Relaxed surfaces of Ti4N5 (I4/m)

Miller indices refer to the conventional cell with roughly a = 6.7 Å, c = 4.2 Å. A slab's termination, or an adsorbate's site, needn't be the most stable one. Unless it was free, the lattice is the bulk crystal's, which may come from another functional.

A (001) slab with O added as an adsorbate (N20OTi16), relaxed in RPBE with the first 18 atoms held:
37
Lattice="6.7224 0 0 0 6.7224 0 0 0 20.9646" pbc="T T F"
N 0 0 5.904
N 4.081 1.2 6.138
N 1.2 2.642 6.138
N 5.522 4.081 6.138
N 2.642 5.522 6.138
Ti 1.994 0.688 6.214
Ti 6.034 1.994 6.214
Ti 0.688 4.729 6.214
Ti 4.729 6.034 6.214
N 2.09 0.719 8.16
Ti 4.037 1.436 8.185
N 6.004 2.09 8.16
Ti 1.436 2.686 8.185
N 3.361 3.361 8.224
Ti 5.286 4.037 8.185
N 0.719 4.632 8.16
Ti 2.686 5.286 8.185
N 4.632 6.004 8.16
N 5.5 4.121 10.186
Ti 1.851 0.664 10.3
N 4.102 1.26 10.307
N 1.253 2.628 10.312
N 2.627 5.47 10.311
N 6.706 6.717 10.287
Ti 6.004 1.995 10.379
Ti 0.638 4.729 10.353
Ti 4.818 5.991 10.367
N 2.117 0.695 12.306
Ti 4.08 1.373 12.288
N 5.883 2.153 12.287
Ti 1.494 2.697 12.339
N 0.8 4.552 12.309
Ti 2.607 5.436 12.278
N 4.509 6.025 12.334
N 3.277 3.298 12.642
Ti 5.343 4.123 12.898
O 5.517 4.15 14.53

A (001) slab with O added as an adsorbate (N20OTi16), relaxed in RPBE with the first 18 atoms held:
37
Lattice="6.7224 0 0 0 6.7224 0 0 0 20.9646" pbc="T T F"
N 0 0 5.904
N 4.081 1.2 6.138
N 1.2 2.642 6.138
N 5.522 4.081 6.138
N 2.642 5.522 6.138
Ti 1.994 0.688 6.214
Ti 6.034 1.994 6.214
Ti 0.688 4.729 6.214
Ti 4.729 6.034 6.214
N 2.09 0.719 8.16
Ti 4.037 1.436 8.185
N 6.004 2.09 8.16
Ti 1.436 2.686 8.185
N 3.361 3.361 8.224
Ti 5.286 4.037 8.185
N 0.719 4.632 8.16
Ti 2.686 5.286 8.185
N 4.632 6.004 8.16
N 2.589 5.509 10.211
Ti 1.961 0.671 10.3
N 4.108 1.218 10.264
N 1.271 2.66 10.311
N 5.482 4.062 10.317
Ti 0.724 4.846 10.333
Ti 4.703 6.022 10.34
N 6.713 6.716 10.301
Ti 5.98 1.867 10.376
N 2.132 0.819 12.225
N 4.513 5.8 12.232
Ti 1.435 2.722 12.261
Ti 5.451 4.05 12.274
N 5.94 2.131 12.362
N 0.672 4.559 12.392
Ti 3.981 1.436 12.777
N 3.319 3.214 12.898
Ti 2.724 5.677 12.913
O 3.332 0.042 14.203

A (001) slab with H2O added as an adsorbate (H2N20OTi16), relaxed in RPBE with the first 18 atoms held:
39
Lattice="6.7224 0 0 0 6.7224 0 0 0 20.9646" pbc="T T F"
N 0 0 5.904
N 4.081 1.2 6.138
N 1.2 2.642 6.138
N 5.522 4.081 6.138
N 2.642 5.522 6.138
Ti 1.994 0.688 6.214
Ti 6.034 1.994 6.214
Ti 0.688 4.729 6.214
Ti 4.729 6.034 6.214
N 2.09 0.719 8.16
Ti 4.037 1.436 8.185
N 6.004 2.09 8.16
Ti 1.436 2.686 8.185
N 3.361 3.361 8.224
Ti 5.286 4.037 8.185
N 0.719 4.632 8.16
Ti 2.686 5.286 8.185
N 4.632 6.004 8.16
Ti 1.913 0.671 10.243
N 6.721 6.714 10.244
N 4.086 1.264 10.295
Ti 6.037 1.944 10.27
N 1.275 2.647 10.308
N 5.456 4.088 10.314
Ti 0.67 4.768 10.295
N 2.639 5.461 10.296
Ti 4.827 6.03 10.288
Ti 4.071 1.318 12.228
Ti 1.358 2.655 12.233
Ti 2.635 5.427 12.232
N 2.165 0.708 12.34
N 6.013 2.161 12.329
N 0.828 4.563 12.336
N 4.56 6.034 12.328
Ti 5.221 3.993 12.357
N 3.408 3.347 12.566
H 0.006 4.852 14.084
O 5.857 4.62 14.498
H 5.411 5.484 14.562

A (001) slab with H2O added as an adsorbate (H2N20OTi16), relaxed in RPBE with the first 18 atoms held:
39
Lattice="6.7224 0 0 0 6.7224 0 0 0 20.9646" pbc="T T F"
N 0 0 5.904
N 4.081 1.2 6.138
N 1.2 2.642 6.138
N 5.522 4.081 6.138
N 2.642 5.522 6.138
Ti 1.994 0.688 6.214
Ti 6.034 1.994 6.214
Ti 0.688 4.729 6.214
Ti 4.729 6.034 6.214
N 2.09 0.719 8.16
Ti 4.037 1.436 8.185
N 6.004 2.09 8.16
Ti 1.436 2.686 8.185
N 3.361 3.361 8.224
Ti 5.286 4.037 8.185
N 0.719 4.632 8.16
Ti 2.686 5.286 8.185
N 4.632 6.004 8.16
N 6.721 6.716 10.238
Ti 1.93 0.669 10.257
N 4.082 1.272 10.302
Ti 6.052 1.897 10.265
N 1.279 2.64 10.302
N 5.449 4.078 10.302
Ti 0.685 4.798 10.283
N 2.632 5.465 10.319
Ti 4.761 6.034 10.288
Ti 1.387 2.67 12.238
Ti 5.389 4.045 12.233
N 2.145 0.692 12.348
Ti 4.07 1.416 12.256
N 6 2.138 12.325
N 0.682 4.536 12.316
Ti 2.629 5.496 12.339
N 4.544 5.971 12.329
N 3.361 3.263 12.622
H 3.05 4.201 14.434
O 2.7 5.086 14.711
H 3.471 5.548 15.082
